Relaxed surfaces of TaGe4Mo7Si12 (P4/mmm)

Miller indices refer to the conventional cell with roughly a = 3.3 Å, c = 31.2 Å. A slab's termination, or an adsorbate's site, needn't be the most stable one. Unless it was free, the lattice is the bulk crystal's, which may come from another functional.

A (001) slab (4 Ge, 7 Mo, 12 Si and 1 Ta atoms), relaxed in r2SCAN with the first 17 atoms held:
24
Lattice="3.3161 0 0 0 3.3161 0 0 0 44.7325" pbc="T T F"
Ge 0 0 11.73
Mo 1.658 1.658 12.968
Si 1.658 0 14.87
Si 0 1.658 14.87
Mo 0 0 16.793
Si 1.658 1.658 17.995
Si 0 0 19.389
Mo 1.658 1.658 20.633
Si 0 0 21.913
Si 1.658 1.658 23.236
Mo 0 0 24.506
Si 1.658 1.658 25.777
Si 0 0 27.1
Mo 1.658 1.658 28.379
Si 0 0 29.624
Si 1.658 1.658 31.017
Mo 0 0 32.219
Ge 1.658 1.658 7.523
Ta 0 0 8.834
Ge 1.658 1.658 10.211
Si 1.658 0 34.132
Si 0 1.658 34.132
Mo 1.658 1.658 36.022
Ge 0 0 37.12
